Relaxed crystal structures

Hf16Ni31AgAl16 (I-43m), relaxed in r2SCAN:
{"group": "I-43m", "cell": {"a": 12.119}, "sites": [["Ag", "2a", 0, 0, 0], ["Ni", "12e", 0.2508, 0, 0], ["Ni", "6b", 0, 0.5, 0.5], ["Ni", "24g", 0.2506, 0.2506, -0.0006], ["Ni", "12d", 0.25, 0.5, 0], ["Ni", "8c", 0.2516, 0.2516, 0.2516], ["Hf", "8c", 0.1297, 0.1297, 0.1297], ["Hf", "24g", 0.3751, 0.3751, 0.1246], ["Al", "8c", 0.3724, 0.3724, 0.3724], ["Al", "24g", 0.125, 0.125, 0.3759]]}

Hf16Ni31CdAl16 (I-43m), relaxed in r2SCAN:
{"group": "I-43m", "cell": {"a": 12.13}, "sites": [["Cd", "2a", 0, 0, 0], ["Ni", "12e", 0.2492, 0, 0], ["Ni", "6b", 0, 0.5, 0.5], ["Ni", "24g", 0.251, 0.251, -0.0004], ["Ni", "12d", 0.25, 0.5, 0], ["Ni", "8c", 0.2517, 0.2517, 0.2517], ["Hf", "8c", 0.1311, 0.1311, 0.1311], ["Hf", "24g", 0.3754, 0.3754, 0.1246], ["Al", "8c", 0.3711, 0.3711, 0.3711], ["Al", "24g", 0.125, 0.125, 0.3762]]}

Hf16Ni31CdAl16 (I-43m), relaxed in PBEsol:
{"group": "I-43m", "cell": {"a": 12.09}, "sites": [["Cd", "2a", 0, 0, 0], ["Ni", "12e", 0.2492, 0, 0], ["Ni", "6b", 0, 0.5, 0.5], ["Ni", "24g", 0.251, 0.251, -0.0005], ["Ni", "12d", 0.25, 0.5, 0], ["Ni", "8c", 0.2517, 0.2517, 0.2517], ["Hf", "8c", 0.131, 0.131, 0.131], ["Hf", "24g", 0.3754, 0.3754, 0.1246], ["Al", "8c", 0.3711, 0.3711, 0.3711], ["Al", "24g", 0.125, 0.125, 0.3761]]}

Hf15Ni29CdAl15 (I-4), relaxed in r2SCAN:
{"group": "I-4", "cell": {"a": 9.597, "c": 18.187}, "sites": [["Cd", "2a", 0, 0, 0], ["Ni", "2b", 0, 0, 0.5], ["Ni", "4e", 0, 0, 0.1651], ["Ni", "4e", 0, 0, 0.3326], ["Ni", "8g", 0.4035, 0.2007, -0.0001], ["Ni", "8g", 0.4071, 0.2034, 0.169], ["Ni", "8g", 0.3993, 0.1988, 0.3329], ["Ni", "8g", 0.4008, 0.2005, 0.4995], ["Ni", "8g", 0.4003, 0.197, 0.6679], ["Ni", "8g", 0.4039, 0.2003, 0.8321], ["Hf", "8g", 0.2105, 0.1065, 0.0877], ["Hf", "8g", 0.1993, 0.1007, 0.4167], ["Hf", "8g", 0.1994, 0.1004, 0.7505], ["Hf", "4f", 0, 0.5, 0.0831], ["Hf", "2d", 0, 0.5, 0.75], ["Al", "8g", 0.2075, 0.1035, 0.9139], ["Al", "8g", 0.199, 0.1017, 0.2503], ["Al", "8g", 0.1987, 0.0986, 0.5837], ["Al", "4f", 0, 0.5, 0.5836], ["Al", "2c", 0, 0.5, 0.25]]}

MgHf16Ni31Al16 (I-43m), relaxed in r2SCAN:
{"group": "I-43m", "cell": {"a": 12.119}, "sites": [["Mg", "2a", 0, 0, 0], ["Ni", "12e", 0.2437, 0, 0], ["Ni", "6b", 0, 0.5, 0.5], ["Ni", "24g", 0.2527, 0.2527, 0.0012], ["Ni", "12d", 0.25, 0.5, 0], ["Ni", "8c", 0.2516, 0.2516, 0.2516], ["Hf", "8c", 0.1301, 0.1301, 0.1301], ["Hf", "24g", 0.376, 0.376, 0.1258], ["Al", "8c", 0.3718, 0.3718, 0.3718], ["Al", "24g", 0.1252, 0.1252, 0.3763]]}

Hf16Ni31HgAl16 (I-43m), relaxed in r2SCAN:
{"group": "I-43m", "cell": {"a": 12.136}, "sites": [["Hg", "2a", 0, 0, 0], ["Ni", "12e", 0.2529, 0, 0], ["Ni", "6b", 0, 0.5, 0.5], ["Ni", "24g", 0.2501, 0.2501, -0.0011], ["Ni", "12d", 0.25, 0.5, 0], ["Ni", "8c", 0.2514, 0.2514, 0.2514], ["Hf", "8c", 0.131, 0.131, 0.131], ["Hf", "24g", 0.375, 0.375, 0.1241], ["Al", "8c", 0.3706, 0.3706, 0.3706], ["Al", "24g", 0.1249, 0.1249, 0.3761]]}

Hf16Ni31InAl16 (I-43m), relaxed in r2SCAN:
{"group": "I-43m", "cell": {"a": 12.138}, "sites": [["In", "2a", 0, 0, 0], ["Ni", "12e", 0.2473, 0, 0], ["Ni", "6b", 0, 0.5, 0.5], ["Ni", "24g", 0.2511, 0.2511, -0.0006], ["Ni", "12d", 0.25, 0.5, 0], ["Ni", "8c", 0.2518, 0.2518, 0.2518], ["Hf", "8c", 0.132, 0.132, 0.132], ["Hf", "24g", 0.3756, 0.3756, 0.1246], ["Al", "8c", 0.3701, 0.3701, 0.3701], ["Al", "24g", 0.125, 0.125, 0.3764]]}

Hf16Ni31InAl16 (I-4m2), relaxed in r2SCAN:
{"group": "I-4m2", "cell": {"a": 8.583, "c": 24.28}, "sites": [["In", "2a", 0, 0, 0], ["Ni", "2b", 0, 0, 0.5], ["Ni", "4e", 0, 0, 0.1233], ["Ni", "4e", 0, 0, 0.2499], ["Ni", "4e", 0, 0, 0.3752], ["Ni", "4f", 0, 0.5, 0.0026], ["Ni", "4f", 0, 0.5, 0.1271], ["Ni", "4f", 0, 0.5, 0.8684], ["Ni", "2c", 0, 0.5, 0.25], ["Ni", "2d", 0, 0.5, 0.75], ["Ni", "8g", 0.2472, 0.2472, 0], ["Ni", "8h", 0.2493, 0.7493, 0.25], ["Ni", "16j", 0.2497, 0.2521, 0.1258], ["Hf", "8i", 0.2668, 0, 0.0663], ["Hf", "8i", 0.2479, 0, 0.312], ["Hf", "8i", 0.2489, 0, 0.5625], ["Hf", "8i", 0.2486, 0, 0.8119], ["Al", "8i", 0.2488, 0, 0.1888], ["Al", "8i", 0.2466, 0, 0.4373], ["Al", "8i", 0.2508, 0, 0.6876], ["Al", "8i", 0.2603, 0, 0.9341]]}

Hf16Ni31HgAl16 (I-4m2), relaxed in r2SCAN:
{"group": "I-4m2", "cell": {"a": 8.585, "c": 24.251}, "sites": [["Hg", "2a", 0, 0, 0], ["Ni", "2b", 0, 0, 0.5], ["Ni", "4e", 0, 0, 0.1258], ["Ni", "4e", 0, 0, 0.25], ["Ni", "4e", 0, 0, 0.3744], ["Ni", "4f", 0, 0.5, 0.002], ["Ni", "4f", 0, 0.5, 0.127], ["Ni", "4f", 0, 0.5, 0.8699], ["Ni", "2c", 0, 0.5, 0.25], ["Ni", "2d", 0, 0.5, 0.75], ["Ni", "8g", 0.2522, 0.2522, 0], ["Ni", "8h", 0.2497, 0.7497, 0.25], ["Ni", "16j", 0.2494, 0.2505, 0.1255], ["Hf", "8i", 0.2639, 0, 0.0657], ["Hf", "8i", 0.2486, 0, 0.3121], ["Hf", "8i", 0.249, 0, 0.5629], ["Hf", "8i", 0.2494, 0, 0.8118], ["Al", "8i", 0.249, 0, 0.1886], ["Al", "8i", 0.2472, 0, 0.4373], ["Al", "8i", 0.2504, 0, 0.6877], ["Al", "8i", 0.259, 0, 0.9346]]}

Hf16Ni31HgAl16 (I-4m2), relaxed in LDA:
{"group": "I-4m2", "cell": {"a": 8.47, "c": 23.926}, "sites": [["Hg", "2a", 0, 0, 0], ["Ni", "2b", 0, 0, 0.5], ["Ni", "4e", 0, 0, 0.1255], ["Ni", "4e", 0, 0, 0.25], ["Ni", "4e", 0, 0, 0.3745], ["Ni", "4f", 0, 0.5, 0.0021], ["Ni", "4f", 0, 0.5, 0.1272], ["Ni", "4f", 0, 0.5, 0.8696], ["Ni", "2c", 0, 0.5, 0.25], ["Ni", "2d", 0, 0.5, 0.75], ["Ni", "8g", 0.2518, 0.2518, 0], ["Ni", "8h", 0.2497, 0.7497, 0.25], ["Ni", "16j", 0.2494, 0.2507, 0.1256], ["Hf", "8i", 0.2642, 0, 0.0657], ["Hf", "8i", 0.2485, 0, 0.312], ["Hf", "8i", 0.249, 0, 0.5629], ["Hf", "8i", 0.2492, 0, 0.8118], ["Al", "8i", 0.2489, 0, 0.1886], ["Al", "8i", 0.2471, 0, 0.4373], ["Al", "8i", 0.2505, 0, 0.6877], ["Al", "8i", 0.2592, 0, 0.9346]]}

Hf16Ni31Al16Pb (I-4m2), relaxed in r2SCAN:
{"group": "I-4m2", "cell": {"a": 8.597, "c": 24.314}, "sites": [["Pb", "2a", 0, 0, 0], ["Ni", "2b", 0, 0, 0.5], ["Ni", "4e", 0, 0, 0.1245], ["Ni", "4e", 0, 0, 0.2509], ["Ni", "4e", 0, 0, 0.3745], ["Ni", "4f", 0, 0.5, 0.0038], ["Ni", "4f", 0, 0.5, 0.1287], ["Ni", "4f", 0, 0.5, 0.8677], ["Ni", "2c", 0, 0.5, 0.25], ["Ni", "2d", 0, 0.5, 0.75], ["Ni", "8g", 0.2508, 0.2508, 0], ["Ni", "8h", 0.2501, 0.7501, 0.25], ["Ni", "16j", 0.2478, 0.2506, 0.1255], ["Hf", "8i", 0.2702, 0, 0.0667], ["Hf", "8i", 0.2482, 0, 0.3122], ["Hf", "8i", 0.2481, 0, 0.5629], ["Hf", "8i", 0.248, 0, 0.8112], ["Al", "8i", 0.2486, 0, 0.189], ["Al", "8i", 0.2457, 0, 0.4373], ["Al", "8i", 0.2509, 0, 0.6875], ["Al", "8i", 0.2649, 0, 0.9327]]}

Hf16Ni31HgAl16 (Cm), relaxed in r2SCAN:
{"group": "Im", "cell": {"a": 8.582, "b": 8.564, "c": 24.291, "beta": 90.17}, "sites": [["Al", "2a", 0.995, 0, 0.001], ["Ni", "2a", 0.0078, 0, 0.1218], ["Ni", "2a", 0.0041, 0, 0.2499], ["Ni", "2a", -0.0006, 0, 0.3765], ["Ni", "2a", -0.0103, 0, 0.5004], ["Ni", "2a", 0.003, 0, 0.6245], ["Ni", "2a", 0.001, 0, 0.7514], ["Ni", "2a", 0.9832, 0, 0.8749], ["Ni", "2a", 0.5173, 0, 0.0035], ["Ni", "2a", 0.5007, 0, 0.1282], ["Ni", "2a", 0.4962, 0, 0.25], ["Ni", "2a", 0.5068, 0, 0.3709], ["Ni", "2a", 0.4983, 0, 0.5012], ["Ni", "2a", 0.4939, 0, 0.6272], ["Ni", "2a", 0.4932, 0, 0.7505], ["Ni", "2a", 0.511, 0, 0.8707], ["Ni", "4b", 0.2418, 0.2599, 0.0041], ["Ni", "4b", 0.2479, 0.2482, 0.1264], ["Ni", "4b", 0.2494, 0.2472, 0.2492], ["Ni", "4b", 0.244, 0.2515, 0.3758], ["Ni", "4b", 0.2584, 0.2609, 0.4996], ["Ni", "4b", 0.2476, 0.2437, 0.6268], ["Ni", "4b", 0.2499, 0.245, 0.7503], ["Ni", "4b", 0.251, 0.2642, 0.8714], ["Hf", "2a", 0.262, 0, 0.0645], ["Hf", "2a", 0.7444, 0, 0.0677], ["Hf", "4b", -0.0003, 0.2609, 0.9347], ["Hf", "2a", 0.2493, 0, 0.3134], ["Hf", "2a", 0.7524, 0, 0.3101], ["Hf", "4b", -0.0009, 0.2484, 0.688], ["Hf", "2a", 0.2474, 0, 0.5614], ["Hf", "2a", 0.7477, 0, 0.5651], ["Hf", "4b", -0.003, 0.2516, 0.4387], ["Hf", "2a", 0.2474, 0, 0.8142], ["Hf", "2a", 0.7489, 0, 0.8107], ["Hf", "4b", -0.0014, 0.2485, 0.1881], ["Al", "2a", 0.2499, 0, 0.1881], ["Al", "2a", 0.7502, 0, 0.1887], ["Al", "4b", -0.0016, 0.2497, 0.8118], ["Al", "2a", 0.2454, 0, 0.4379], ["Al", "2a", 0.7507, 0, 0.4377], ["Al", "4b", 0.0003, 0.2478, 0.563], ["Al", "2a", 0.2486, 0, 0.6885], ["Al", "2a", 0.7475, 0, 0.6879], ["Al", "4b", 0, 0.25, 0.3127], ["Hg", "2a", 0.2527, 0, 0.9372], ["Al", "2a", 0.7433, 0, 0.9356], ["Al", "4b", -0.0016, 0.2562, 0.0648]]}
